Relaxed crystal structures

GdTeI (Pmmn), relaxed in r2SCAN+rVV10:
{"group": "Pmmn", "origin": 2, "cell": {"a": 4.377, "b": 6.143, "c": 8.674}, "sites": [["Gd", "2a", 0.25, 0.25, 0.1372], ["Te", "2b", 0.25, 0.75, 0.1166], ["I", "2b", 0.25, 0.75, 0.6162]]}

MnICl (Pmmn), relaxed in r2SCAN+rVV10:
{"group": "Pmmn", "origin": 2, "cell": {"a": 4.275, "b": 5.09, "c": 9.837}, "sites": [["Cl", "2a", 0.25, 0.25, 0.0279], ["Mn", "2b", 0.25, 0.75, 0.1098], ["I", "2b", 0.25, 0.75, 0.3635]]}
